Relaxed structures from a DFT study of these cases:
- bis(cyclopentadienyl)dihydridomolybdenum adsorbed on a full inhibitor layer of butanethiol (bound by BuSH → C4H9S* + ½ H2; 5.6 per nm²) on bare TiN(100)
- the reaction [C4H9S]* + MoCp2H2 → H* + [C4H9S]MoH(C5H5)2 (MoCp2H2 = bis(cyclopentadienyl)dihydridomolybdenum) at a full inhibitor layer of butanethiol (bound by BuSH → C4H9S* + ½ H2; 5.6 per nm²) on bare TiN(100)
- the reaction MoCp2H2 → MoH2(C5H5)* + C5H5* (MoCp2H2 = bis(cyclopentadienyl)dihydridomolybdenum) at a full inhibitor layer of butanethiol (bound by BuSH → C4H9S* + ½ H2; 5.6 per nm²) on bare TiN(100)
- bis(cyclopentadienyl)dihydridomolybdenum adsorbed on a full inhibitor layer of butanethiol (bound by BuSH → C4H9S* + ½ H2; 5.6 per nm²), less one molecule per cell, on bare TiN(100)
- the reaction [C4H9S]* + MoCp2H2 → H* + [C4H9S]MoH(C5H5)2 (MoCp2H2 = bis(cyclopentadienyl)dihydridomolybdenum) at a full inhibitor layer of butanethiol (bound by BuSH → C4H9S* + ½ H2; 5.6 per nm²), less one molecule per cell, on bare TiN(100)
- the reaction MoCp2H2 → MoH2(C5H5)* + C5H5* (MoCp2H2 = bis(cyclopentadienyl)dihydridomolybdenum) at a full inhibitor layer of butanethiol (bound by BuSH → C4H9S* + ½ H2; 5.6 per nm²), less one molecule per cell, on bare TiN(100)

They can include metastable forms and reference structures, such as a clean host or a free molecule. Learned potentials proposed many of the starting structures, and made any amorphous part.

A slab (C46H93MoN80S9Ti80), relaxed in r2SCAN+rVV10 with the first 80 atoms held:
309
Lattice="13.3585 0 0 0 13.3585 0 0 0 32.5" pbc="T T F"
N 0 0 6
N 6.679 0 6
Ti 4.676 0.668 6
Ti 11.355 0.668 6
N 2.672 1.336 6
N 9.351 1.336 6
Ti 0.668 2.004 6
Ti 7.347 2.004 6
N 5.343 2.672 6
N 12.023 2.672 6
Ti 3.34 3.34 6
Ti 10.019 3.34 6
N 1.336 4.008 6
N 8.015 4.008 6
Ti 6.011 4.676 6
Ti 12.691 4.676 6
N 4.008 5.343 6
N 10.687 5.343 6
Ti 2.004 6.011 6
Ti 8.683 6.011 6
N 0 6.679 6
N 6.679 6.679 6
Ti 4.676 7.347 6
Ti 11.355 7.347 6
N 2.672 8.015 6
N 9.351 8.015 6
Ti 0.668 8.683 6
Ti 7.347 8.683 6
N 5.343 9.351 6
N 12.023 9.351 6
Ti 3.34 10.019 6
Ti 10.019 10.019 6
N 1.336 10.687 6
N 8.015 10.687 6
Ti 6.011 11.355 6
Ti 12.691 11.355 6
N 4.008 12.023 6
N 10.687 12.023 6
Ti 2.004 12.691 6
Ti 8.683 12.691 6
Ti 0 0 8.112
Ti 6.679 0 8.112
N 4.676 0.668 8.112
N 11.355 0.668 8.112
Ti 2.672 1.336 8.112
Ti 9.351 1.336 8.112
N 0.668 2.004 8.112
N 7.347 2.004 8.112
Ti 5.343 2.672 8.112
Ti 12.023 2.672 8.112
N 3.34 3.34 8.112
N 10.019 3.34 8.112
Ti 1.336 4.008 8.112
Ti 8.015 4.008 8.112
N 6.011 4.676 8.112
N 12.691 4.676 8.112
Ti 4.008 5.343 8.112
Ti 10.687 5.343 8.112
N 2.004 6.011 8.112
N 8.683 6.011 8.112
Ti 0 6.679 8.112
Ti 6.679 6.679 8.112
N 4.676 7.347 8.112
N 11.355 7.347 8.112
Ti 2.672 8.015 8.112
Ti 9.351 8.015 8.112
N 0.668 8.683 8.112
N 7.347 8.683 8.112
Ti 5.343 9.351 8.112
Ti 12.023 9.351 8.112
N 3.34 10.019 8.112
N 10.019 10.019 8.112
Ti 1.336 10.687 8.112
Ti 8.015 10.687 8.112
N 6.011 11.355 8.112
N 12.691 11.355 8.112
Ti 4.008 12.023 8.112
Ti 10.687 12.023 8.112
N 2.004 12.691 8.112
N 8.683 12.691 8.112
Ti 4.695 0.656 10.212
Ti 11.374 0.672 10.219
N 2.678 1.336 10.234
Ti 0.652 1.997 10.208
Ti 7.363 2.022 10.241
Ti 10.023 3.321 10.246
Ti 5.996 4.661 10.244
Ti 12.7 4.685 10.222
N 10.681 5.346 10.24
Ti 1.981 6.004 10.239
Ti 8.664 6.025 10.21
Ti 4.682 7.334 10.239
Ti 11.338 7.372 10.22
Ti 0.678 8.689 10.223
Ti 7.329 8.678 10.235
Ti 3.331 10 10.231
Ti 10.024 10.034 10.221
Ti 12.676 11.345 10.23
Ti 6.028 11.358 10.222
Ti 2.018 12.666 10.202
Ti 8.675 12.7 10.244
N 6.685 0.012 10.268
N 9.361 1.331 10.279
N 5.342 2.666 10.274
N 12.026 2.68 10.261
Ti 3.339 3.361 10.256
N 1.329 4.001 10.275
N 8.016 4.015 10.276
N 3.993 5.346 10.281
N 6.672 6.668 10.274
N 13.344 6.692 10.265
N 2.673 7.998 10.273
N 9.337 8.032 10.262
N 5.336 9.352 10.269
N 12.025 9.351 10.264
N 1.331 10.686 10.263
N 8.02 10.683 10.269
N 4.019 12.004 10.256
N 10.683 12.037 10.268
N 0.012 13.341 10.261
N 4.623 0.62 12.247
N 11.445 0.694 12.248
Ti 2.691 1.334 12.213
N 0.713 1.936 12.241
Ti 10.678 5.348 12.222
N 8.726 6.056 12.238
N 2.079 12.698 12.222
N 7.42 2.038 12.298
N 5.941 4.64 12.309
N 12.651 4.744 12.288
N 1.908 5.981 12.295
N 11.277 7.341 12.279
N 4.725 7.371 12.276
N 0.718 8.71 12.263
N 7.277 8.653 12.294
N 3.274 9.98 12.291
N 10.075 10.058 12.254
N 12.63 11.329 12.297
N 6.072 11.385 12.255
N 8.619 12.667 12.297
Ti 6.668 0.039 12.369
Ti 9.39 1.335 12.389
Ti 5.347 2.664 12.386
Ti 12.063 2.667 12.375
N 3.324 3.327 12.444
N 10.037 3.347 12.421
Ti 1.276 3.999 12.367
Ti 8.023 4.025 12.391
Ti 3.972 5.334 12.4
Ti 6.692 6.646 12.379
Ti 13.324 6.724 12.366
Ti 2.684 7.981 12.372
Ti 9.328 8.06 12.367
Ti 12.032 9.339 12.376
Ti 5.336 9.367 12.377
Ti 1.332 10.706 12.37
Ti 8.025 10.68 12.374
Ti 4.032 11.979 12.354
Ti 10.683 12.054 12.378
Ti 0.035 13.318 12.366
S 10.281 0.115 14.498
S 6.063 1.459 14.532
S 13.317 2.999 14.532
S 7.677 5.413 14.539
S 3.579 6.694 14.535
S 12.918 8.171 14.546
S 8.922 9.491 14.513
S 4.927 10.782 14.51
S 0.976 12.172 14.489
H 3.911 0.391 14.731
H 12.043 4.99 14.935
H 1.365 5.929 15.124
H 2.752 9.937 15.141
H 8.071 12.712 15.125
H 10.404 3.196 15.222
H 5.531 4.563 15.217
H 10.711 7.446 15.241
H 6.743 8.683 15.176
H 12.152 11.454 15.226
C 4.59 0.894 15.434
H 3.569 2.791 15.442
C 12.309 4.12 15.548
C 6.481 4.734 15.733
C 2.315 6.02 15.662
C 11.669 7.605 15.749
C 7.697 8.842 15.691
C 3.7 10.098 15.665
C 13.115 11.622 15.718
C 9.009 12.901 15.659
H 2.632 5.014 15.951
H 8.058 7.862 16.012
H 4.068 9.115 15.971
H 4.918 0.122 16.135
C 11.061 3.416 16.07
H 6.857 3.759 16.052
H 12.008 6.643 16.133
H 0.101 10.658 16.099
H 9.348 11.945 16.065
H 1.956 1.031 16.155
C 3.864 2.015 16.163
H 8.438 1.504 16.31
H 12.638 0.239 16.411
H 12.94 4.476 16.367
H 11.353 2.443 16.481
H 11.1 9.524 16.539
H 7.095 10.725 16.534
H 3.018 11.934 16.541
H 5.917 6.628 16.572
H 1.809 7.9 16.551
C 8.814 0.576 16.756
H 10.093 5.219 16.762
C 12.99 12.649 16.834
C 2.626 1.495 16.887
H 4.545 2.493 16.875
H 1.528 3.348 16.946
C 6.286 5.659 16.924
C 2.166 6.92 16.882
C 11.515 8.58 16.907
C 7.523 9.779 16.879
C 3.507 11.01 16.867
C 10.294 4.206 17.129
H 9.786 0.815 17.203
H 9.312 3.738 17.259
H 3.154 7.078 17.329
H 12.507 8.806 17.316
H 8.508 10.012 17.301
H 4.488 11.294 17.269
H 0.625 12.846 17.251
H 7.255 5.84 17.405
H 6.9 13.2 17.411
H 4.333 4.938 17.461
H 0.221 6.249 17.505
H 5.656 8.946 17.545
H 11.063 12 17.537
H 2.925 0.701 17.581
C 1.879 2.582 17.641
H 9.638 7.798 17.615
H 1.712 10.054 17.569
C 7.867 0.114 17.854
C 5.308 5.081 17.941
C 1.221 6.359 17.94
C 10.634 8.015 18.017
C 6.642 9.175 17.966
C 2.688 10.351 17.97
C 12.06 12.194 17.95
H 1.001 2.182 18.157
H 5.643 4.08 18.238
H 1.545 5.352 18.225
H 11.045 7.054 18.344
H 7.064 8.215 18.282
H 3.181 9.423 18.282
H 8.261 12.557 18.312
H 2.519 3.058 18.389
H 11.983 4.732 18.411
H 12.413 11.238 18.352
H 7.2 2.073 18.483
C 11.003 4.253 18.477
H 11.621 0.826 18.688
C 7.674 1.186 18.917
H 11.161 3.243 18.864
H 4.822 6.96 18.913
H 0.782 8.241 18.933
H 10.128 9.927 18.918
H 6.062 11.05 18.899
H 1.941 12.16 18.895
C 11.964 13.22 19.071
H 4.696 0.877 19.25
H 10.418 4.804 19.218
C 5.15 5.952 19.18
C 1.135 7.237 19.182
C 10.521 8.95 19.213
C 6.485 10.081 19.179
C 2.491 11.258 19.175
H 8.638 1.5 19.329
H 12.942 0.026 19.534
H 3.453 11.573 19.59
H 7.056 0.841 19.749
H 6.098 6.05 19.716
H 2.115 7.341 19.656
H 11.501 9.118 19.67
H 7.451 10.272 19.654
H 4.415 5.53 19.869
H 0.449 6.815 19.92
H 5.829 9.629 19.927
H 11.271 12.904 19.854
H 9.861 8.541 19.981
H 1.929 10.755 19.967
C 4.275 1.464 20.051
H 2.279 0.519 20.419
H 5.837 3.017 20.414
C 4.861 2.62 20.642
C 2.994 1.286 20.668
H 5.383 11.586 21.347
C 2.803 2.325 21.636
C 3.964 3.143 21.603
H 2.788 11.977 22.019
H 6.179 1.279 22.053
H 1.93 2.486 22.246
H 4.146 4.003 22.227
C 5.015 12.101 22.219
Mo 4.537 0.972 22.253
C 3.644 12.307 22.583
C 5.809 12.652 23.26
H 6.886 12.673 23.284
H 4.903 2.065 23.48
C 3.605 12.993 23.84
C 4.952 13.195 24.247
H 2.725 13.262 24.401
H 5.269 0.338 25.147

A slab (C46H93MoN80S9Ti80), relaxed in r2SCAN+rVV10 with the first 80 atoms held:
309
Lattice="13.3585 0 0 0 13.3585 0 0 0 32.5" pbc="T T F"
N 0 0 6
N 6.679 0 6
Ti 4.676 0.668 6
Ti 11.355 0.668 6
N 2.672 1.336 6
N 9.351 1.336 6
Ti 0.668 2.004 6
Ti 7.347 2.004 6
N 5.343 2.672 6
N 12.023 2.672 6
Ti 3.34 3.34 6
Ti 10.019 3.34 6
N 1.336 4.008 6
N 8.015 4.008 6
Ti 6.011 4.676 6
Ti 12.691 4.676 6
N 4.008 5.343 6
N 10.687 5.343 6
Ti 2.004 6.011 6
Ti 8.683 6.011 6
N 0 6.679 6
N 6.679 6.679 6
Ti 4.676 7.347 6
Ti 11.355 7.347 6
N 2.672 8.015 6
N 9.351 8.015 6
Ti 0.668 8.683 6
Ti 7.347 8.683 6
N 5.343 9.351 6
N 12.023 9.351 6
Ti 3.34 10.019 6
Ti 10.019 10.019 6
N 1.336 10.687 6
N 8.015 10.687 6
Ti 6.011 11.355 6
Ti 12.691 11.355 6
N 4.008 12.023 6
N 10.687 12.023 6
Ti 2.004 12.691 6
Ti 8.683 12.691 6
Ti 0 0 8.112
Ti 6.679 0 8.112
N 4.676 0.668 8.112
N 11.355 0.668 8.112
Ti 2.672 1.336 8.112
Ti 9.351 1.336 8.112
N 0.668 2.004 8.112
N 7.347 2.004 8.112
Ti 5.343 2.672 8.112
Ti 12.023 2.672 8.112
N 3.34 3.34 8.112
N 10.019 3.34 8.112
Ti 1.336 4.008 8.112
Ti 8.015 4.008 8.112
N 6.011 4.676 8.112
N 12.691 4.676 8.112
Ti 4.008 5.343 8.112
Ti 10.687 5.343 8.112
N 2.004 6.011 8.112
N 8.683 6.011 8.112
Ti 0 6.679 8.112
Ti 6.679 6.679 8.112
N 4.676 7.347 8.112
N 11.355 7.347 8.112
Ti 2.672 8.015 8.112
Ti 9.351 8.015 8.112
N 0.668 8.683 8.112
N 7.347 8.683 8.112
Ti 5.343 9.351 8.112
Ti 12.023 9.351 8.112
N 3.34 10.019 8.112
N 10.019 10.019 8.112
Ti 1.336 10.687 8.112
Ti 8.015 10.687 8.112
N 6.011 11.355 8.112
N 12.691 11.355 8.112
Ti 4.008 12.023 8.112
Ti 10.687 12.023 8.112
N 2.004 12.691 8.112
N 8.683 12.691 8.112
Ti 4.696 0.663 10.22
Ti 11.372 0.675 10.234
N 2.68 1.335 10.233
Ti 0.663 2.004 10.211
Ti 12.664 4.676 10.214
N 10.682 5.347 10.219
Ti 2.001 5.992 10.226
Ti 8.704 6.001 10.229
N 6.677 6.672 10.246
N 13.347 6.687 10.248
Ti 4.658 7.345 10.216
Ti 11.322 7.357 10.223
Ti 0.658 8.701 10.224
Ti 7.34 8.692 10.219
Ti 3.32 10.003 10.23
Ti 10.046 10.027 10.236
Ti 12.674 11.349 10.227
Ti 6.022 11.362 10.216
Ti 2.009 12.666 10.197
Ti 8.674 12.691 10.24
N 6.686 0.012 10.264
N 9.366 1.335 10.288
Ti 7.373 2.021 10.254
N 5.351 2.665 10.284
N 12.025 2.676 10.275
Ti 10.018 3.349 10.264
Ti 3.35 3.359 10.251
N 1.331 4.001 10.258
N 8.019 4.013 10.285
Ti 6.01 4.65 10.263
N 4.007 5.344 10.277
N 2.658 8.002 10.264
N 9.337 8.027 10.266
N 12.022 9.35 10.263
N 5.331 9.357 10.255
N 1.324 10.685 10.275
N 8.024 10.683 10.264
N 4.015 12.008 10.254
N 10.682 12.036 10.271
N 0.006 13.35 10.259
Ti 2.683 1.331 12.216
N 12.659 4.721 12.233
Ti 6.673 6.674 12.236
Ti 13.326 6.689 12.248
N 4.716 7.379 12.246
N 7.259 8.659 12.247
N 2.071 12.694 12.201
N 4.616 0.619 12.263
N 11.439 0.696 12.289
N 0.705 1.94 12.263
N 7.417 2.029 12.292
N 1.927 5.977 12.273
N 8.683 6.047 12.33
N 11.324 7.363 12.303
N 0.689 8.671 12.297
N 3.258 9.977 12.282
N 10.072 10.053 12.298
N 12.65 11.35 12.296
N 6.069 11.383 12.251
Ti 4.027 11.989 12.35
N 8.62 12.659 12.285
Ti 6.673 0.025 12.374
Ti 9.4 1.316 12.394
Ti 5.346 2.66 12.381
Ti 12.074 2.697 12.359
N 10.043 3.334 12.409
Ti 1.323 4 12.377
Ti 8.036 4.022 12.437
N 6 4.677 12.403
Ti 3.975 5.35 12.386
Ti 10.668 5.36 12.408
Ti 2.676 7.985 12.364
Ti 9.338 8.045 12.365
Ti 5.318 9.375 12.35
Ti 1.315 10.713 12.376
Ti 8.016 10.661 12.357
Ti 10.685 12.046 12.376
Ti 0.029 13.347 12.37
N 3.33 3.332 12.45
Ti 12.039 9.35 12.473
H 10.816 5.427 14.112
S 6.181 1.367 14.514
S 0.118 3.719 14.535
S 3.579 6.799 14.51
S 8.758 9.339 14.508
S 4.89 10.776 14.48
S 1.073 12.465 14.523
S 10.203 0.003 14.553
S 12.84 8.922 14.757
H 5.647 4.596 14.985
H 6.492 8.594 14.957
S 8.024 4.706 15.109
H 2.657 10.099 15.138
H 8.361 11.891 15.09
H 1.327 6.254 15.217
H 4.044 0.461 15.27
H 9.814 6.84 15.434
C 7.434 8.593 15.518
H 8.09 0.175 15.638
H 1.076 1.725 15.553
H 2.172 3.105 15.625
C 3.635 10.135 15.631
H 12.337 12.022 15.609
C 8.833 12.739 15.592
C 5.038 0.596 15.712
C 2.309 6.244 15.696
H 7.702 7.549 15.702
C 1.128 2.798 15.752
C 6.351 4.472 15.813
H 10.655 3.906 15.895
H 3.92 9.107 15.858
C 0.017 12.05 15.94
H 5.439 12.956 15.896
H 2.532 5.206 15.955
H 12.132 5.699 15.955
H 10.775 8.708 15.963
H 11.377 10.335 16.032
H 8.076 2.111 16.098
H 6.273 3.437 16.137
C 11.678 9.29 16.116
H 0.31 11.038 16.222
C 10.129 6.535 16.418
H 10.668 1.632 16.466
H 5.74 6.397 16.537
H 6.962 10.398 16.542
H 3.151 11.96 16.641
C 11.367 5.915 16.687
H 1.872 8.092 16.677
C 7.283 9.387 16.811
H 13.043 0.591 16.895
H 4.39 2.297 16.866
C 6.031 5.428 16.949
C 2.322 7.129 16.933
C 3.588 10.989 16.889
C 4.988 1.392 17.01
C 8.638 2.361 16.985
H 9.618 11.306 16.995
C 9.288 12.349 16.996
C 0.633 3.161 17.148
Mo 9.637 4.412 17.122
C 0.166 12.993 17.124
H 6.002 1.721 17.249
C 10.016 2.117 17.175
H 0.475 4.242 17.177
H 3.36 7.328 17.221
H 4.614 11.184 17.219
H 13.004 2.713 17.302
H 8.266 9.487 17.286
H 10.158 12.947 17.28
H 1.227 13.207 17.294
H 3.981 4.904 17.373
H 5.309 8.725 17.355
H 6.94 5.578 17.536
C 12.257 9.005 17.49
C 9.36 6.612 17.621
H 12.553 7.955 17.552
H 13.171 9.586 17.643
H 1.8 10.116 17.693
H 0.558 6.3 17.817
H 8.422 7.119 17.756
C 6.301 8.79 17.812
H 7.338 11.931 17.821
C 4.945 4.912 17.888
H 7.851 0.234 17.997
H 3.43 0.322 18.044
H 6.584 7.76 18.038
C 2.819 10.334 18.028
C 8.204 12.557 18.05
C 8.118 3.052 18.128
H 2.558 3.233 18.081
H 5.15 3.869 18.142
C 11.382 5.566 18.06
C 1.591 6.503 18.111
C 4.473 0.603 18.205
H 3.272 9.363 18.247
H 11.872 12.122 18.166
H 1.748 1.696 18.272
C 1.581 2.776 18.275
H 7.09 3.31 18.317
H 2.047 5.532 18.325
H 5.032 13.024 18.273
C 10.387 2.683 18.419
H 10.337 8.76 18.415
C 12.908 12.391 18.382
H 10.975 10.379 18.531
H 12.179 5.053 18.575
C 10.15 6.001 18.639
C 11.254 9.326 18.595
H 0.064 11.455 18.617
H 11.378 2.689 18.843
C 9.216 3.249 19.013
H 4.631 6.765 18.982
H 5.92 10.604 18.954
C 6.23 9.569 19.117
C 4.849 5.713 19.178
H 1.114 8.316 19.202
H 2.288 12.12 19.15
C 2.772 11.155 19.309
H 12.368 0.854 19.414
C 1.599 7.355 19.372
C 4.615 1.356 19.521
H 4.07 2.302 19.507
C 8.703 12.268 19.459
C 1.081 3.214 19.647
H 7.207 9.596 19.608
H 9.06 11.239 19.55
C 12.944 13.303 19.597
H 5.667 1.582 19.725
H 0.95 4.297 19.695
H 5.796 5.673 19.726
H 9.879 5.915 19.679
H 2.618 7.553 19.712
H 3.776 11.349 19.693
H 9.536 12.931 19.714
H 0.606 0.243 19.849
H 4.066 5.328 19.836
H 5.518 9.117 19.812
H 0.121 2.751 19.885
H 9.168 3.722 19.98
C 11.773 9.027 19.994
H 12.036 7.972 20.098
H 2.213 10.63 20.089
H 1.069 6.858 20.189
H 12.67 9.612 20.217
H 7.917 12.416 20.203
H 4.235 0.765 20.358
H 1.779 2.93 20.437
H 12.514 12.811 20.472
H 11.025 9.265 20.754

A slab (C32H73N80S8Ti80), relaxed in r2SCAN+rVV10 with the first 80 atoms held:
273
Lattice="13.3585 0 0 0 13.3585 0 0 0 32.5" pbc="T T F"
N 0 0 6
N 6.679 0 6
Ti 4.676 0.668 6
Ti 11.355 0.668 6
N 2.672 1.336 6
N 9.351 1.336 6
Ti 0.668 2.004 6
Ti 7.347 2.004 6
N 5.343 2.672 6
N 12.023 2.672 6
Ti 3.34 3.34 6
Ti 10.019 3.34 6
N 1.336 4.008 6
N 8.015 4.008 6
Ti 6.011 4.676 6
Ti 12.691 4.676 6
N 4.008 5.343 6
N 10.687 5.343 6
Ti 2.004 6.011 6
Ti 8.683 6.011 6
N 0 6.679 6
N 6.679 6.679 6
Ti 4.676 7.347 6
Ti 11.355 7.347 6
N 2.672 8.015 6
N 9.351 8.015 6
Ti 0.668 8.683 6
Ti 7.347 8.683 6
N 5.343 9.351 6
N 12.023 9.351 6
Ti 3.34 10.019 6
Ti 10.019 10.019 6
N 1.336 10.687 6
N 8.015 10.687 6
Ti 6.011 11.355 6
Ti 12.691 11.355 6
N 4.008 12.023 6
N 10.687 12.023 6
Ti 2.004 12.691 6
Ti 8.683 12.691 6
Ti 0 0 8.112
Ti 6.679 0 8.112
N 4.676 0.668 8.112
N 11.355 0.668 8.112
Ti 2.672 1.336 8.112
Ti 9.351 1.336 8.112
N 0.668 2.004 8.112
N 7.347 2.004 8.112
Ti 5.343 2.672 8.112
Ti 12.023 2.672 8.112
N 3.34 3.34 8.112
N 10.019 3.34 8.112
Ti 1.336 4.008 8.112
Ti 8.015 4.008 8.112
N 6.011 4.676 8.112
N 12.691 4.676 8.112
Ti 4.008 5.343 8.112
Ti 10.687 5.343 8.112
N 2.004 6.011 8.112
N 8.683 6.011 8.112
Ti 0 6.679 8.112
Ti 6.679 6.679 8.112
N 4.676 7.347 8.112
N 11.355 7.347 8.112
Ti 2.672 8.015 8.112
Ti 9.351 8.015 8.112
N 0.668 8.683 8.112
N 7.347 8.683 8.112
Ti 5.343 9.351 8.112
Ti 12.023 9.351 8.112
N 3.34 10.019 8.112
N 10.019 10.019 8.112
Ti 1.336 10.687 8.112
Ti 8.015 10.687 8.112
N 6.011 11.355 8.112
N 12.691 11.355 8.112
Ti 4.008 12.023 8.112
Ti 10.687 12.023 8.112
N 2.004 12.691 8.112
N 8.683 12.691 8.112
Ti 4.694 0.666 10.223
Ti 11.374 0.673 10.23
N 2.677 1.336 10.238
Ti 0.658 2.003 10.226
Ti 7.368 1.997 10.222
Ti 10.048 3.341 10.241
Ti 3.345 3.36 10.249
N 8.019 4.011 10.248
Ti 5.983 4.657 10.237
Ti 12.665 4.695 10.231
N 10.677 5.343 10.224
Ti 1.986 5.992 10.242
Ti 8.707 6.022 10.22
N 6.675 6.675 10.239
Ti 4.656 7.347 10.214
Ti 11.328 7.337 10.226
Ti 0.674 8.692 10.228
Ti 7.333 8.699 10.213
Ti 3.329 10.008 10.229
Ti 10.035 10.022 10.232
Ti 12.679 11.348 10.231
Ti 6.022 11.368 10.22
Ti 2.019 12.664 10.208
Ti 8.679 12.689 10.239
N 6.686 0.01 10.267
N 9.37 1.332 10.275
N 5.347 2.666 10.272
N 12.035 2.677 10.278
N 1.325 4.001 10.275
N 3.995 5.347 10.278
N 13.346 6.69 10.273
N 2.664 8 10.271
N 9.338 8.028 10.262
N 12.024 9.342 10.271
N 5.332 9.36 10.256
N 1.331 10.686 10.263
N 8.023 10.686 10.269
N 4.019 12.011 10.263
N 10.685 12.032 10.273
N 0.013 13.346 10.265
Ti 2.687 1.331 12.219
Ti 8.022 4.004 12.242
Ti 6.668 6.682 12.221
N 4.715 7.387 12.245
N 7.266 8.665 12.243
N 2.075 12.701 12.241
N 4.63 0.628 12.278
N 11.444 0.693 12.275
N 0.711 1.925 12.278
N 7.427 2.032 12.252
N 12.646 4.738 12.255
N 1.92 5.982 12.305
N 11.27 7.338 12.272
N 0.728 8.706 12.257
N 3.278 9.987 12.294
N 10.074 10.058 12.285
N 12.635 11.322 12.294
N 6.071 11.389 12.252
N 8.628 12.666 12.294
Ti 6.682 0.058 12.374
Ti 9.412 1.317 12.395
Ti 5.34 2.674 12.38
Ti 12.073 2.69 12.391
N 3.334 3.335 12.45
N 10.03 3.326 12.376
Ti 1.312 4.001 12.389
N 6.011 4.674 12.388
Ti 3.997 5.338 12.404
Ti 10.633 5.354 12.447
N 8.652 6.027 12.364
Ti 13.318 6.7 12.383
Ti 2.681 7.972 12.364
Ti 9.34 8.053 12.37
Ti 12.05 9.337 12.38
Ti 5.32 9.379 12.365
Ti 1.345 10.711 12.38
Ti 8.012 10.661 12.36
Ti 4.044 11.989 12.365
Ti 10.673 12.045 12.377
Ti 0.03 13.316 12.36
H 10.564 5.324 14.181
S 6.21 1.571 14.501
S 13.313 3.611 14.512
S 3.714 6.641 14.539
S 12.93 8.108 14.518
S 8.821 9.284 14.516
S 4.976 10.735 14.524
S 0.943 12.085 14.535
S 10.213 0.135 14.552
H 6.721 8.111 14.746
H 10.767 7.225 15.007
H 8.103 12.4 14.98
H 4.014 0.809 15.211
H 2.81 9.894 15.185
H 12.132 11.226 15.171
H 0.763 1.465 15.345
H 1.666 5.58 15.263
H 8.099 7.199 15.4
C 7.631 8.189 15.357
C 11.559 7.665 15.619
C 8.787 13.018 15.576
C 4.997 0.913 15.687
C 0.691 2.482 15.743
C 2.629 5.796 15.735
C 3.773 10.028 15.692
C 13.107 11.3 15.665
H 8.26 0.589 15.8
H 0.11 10.28 15.818
H 1.706 2.843 15.942
H 5.332 13.263 15.941
H 3.111 4.84 15.966
H 11.182 8.61 16.023
H 4.137 9.034 15.962
H 12.296 5.775 16.311
H 9.535 11.305 16.636
H 3.218 11.878 16.633
H 4.467 2.744 16.702
C 11.918 6.711 16.739
H 6.718 9.601 16.68
H 1.815 7.485 16.776
C 7.266 8.655 16.755
C 4.922 1.775 16.94
H 12.272 1.997 16.858
H 5.558 7.361 16.873
C 3.619 10.902 16.926
C 9.146 12.303 16.865
H 12.423 12.949 16.869
C 13.213 2.536 17.019
H 9.914 5.986 16.971
C 2.436 6.611 17.004
C 12.988 12.019 16.997
H 12.937 3.579 17.206
H 7.13 11.659 17.23
H 5.94 1.993 17.283
H 3.403 6.995 17.347
H 8.182 8.861 17.319
H 0.63 12.301 17.342
H 12.717 7.139 17.355
H 4.609 11.086 17.364
H 9.94 12.851 17.384
C 6.423 7.622 17.493
H 1.721 10.104 17.535
C 10.69 6.433 17.603
H 7.003 6.698 17.606
H 3.131 0.87 17.711
H 11.369 10.773 17.684
H 0.859 5.365 17.778
C 7.923 12.189 17.771
H 10.286 7.387 17.964
C 2.713 10.263 17.972
H 7.533 13.194 17.971
H 0.82 0.943 18.106
C 4.147 1.087 18.057
C 1.804 5.794 18.125
C 12.331 11.138 18.056
C 0.582 2.001 18.246
H 3.093 9.267 18.221
H 12.952 10.247 18.212
H 4.61 0.116 18.263
H 1.54 2.523 18.338
H 11.321 4.538 18.439
H 2.458 4.945 18.358
C 10.985 5.518 18.782
H 5.388 9.042 18.763
C 5.966 8.118 18.858
H 8.638 10.489 18.913
H 2.226 12.102 19.022
C 8.224 11.485 19.086
H 3.671 2.899 19.155
H 0.901 7.463 19.176
C 2.602 11.098 19.239
C 4.103 1.911 19.335
H 11.472 12.727 19.252
H 12.155 1.722 19.448
H 10.1 5.365 19.403
H 11.771 5.937 19.417
C 1.569 6.622 19.381
H 5.34 7.382 19.366
C 12.132 11.866 19.378
C 13.138 2.192 19.525
H 6.821 8.333 19.504
H 5.108 2.062 19.736
H 12.981 3.254 19.729
H 3.58 11.215 19.715
H 7.324 11.368 19.695
H 8.955 12.047 19.672
H 2.508 7.036 19.758
H 13.083 12.236 19.769
H 1.93 10.638 19.966
H 3.503 1.423 20.106
H 11.689 11.214 20.133
H 1.122 6.026 20.18
H 0.29 1.758 20.387

A molecule (C14H20MoS), relaxed in r2SCAN+rVV10:
36
C14H20MoS
C -2.109 4.126 -0.839
C -2.411 3.096 -1.921
C -2.465 1.656 -1.41
C -1.141 1.162 -0.845
S -1.261 -0.606 -0.403
H -2.827 4.05 -0.019
H -1.111 3.987 -0.419
H -2.16 5.142 -1.234
H -1.66 3.167 -2.716
H -3.372 3.336 -2.388
H -3.238 1.567 -0.638
H -2.768 0.992 -2.225
H -0.858 1.728 0.046
H -0.342 1.298 -1.582
Mo 0.893 -1.297 0.548
C 1.228 -2.282 2.54
C 1.87 -1.007 2.589
C 0.848 -0.018 2.536
C -0.395 -0.673 2.438
C -0.186 -2.078 2.424
H 1.719 -3.236 2.624
H 2.926 -0.821 2.693
H 1.001 1.048 2.549
H -1.347 -0.187 2.32
H -0.952 -2.834 2.4
C 1.021 -3.028 -0.966
C 1.077 -1.849 -1.755
C 2.219 -1.105 -1.4
C 2.912 -1.812 -0.377
C 2.181 -3.012 -0.123
H 0.284 -3.81 -1.042
H 0.324 -1.537 -2.457
H 2.509 -0.155 -1.818
H 3.841 -1.513 0.081
H 2.476 -3.796 0.553
H 1.274 0.302 0.238
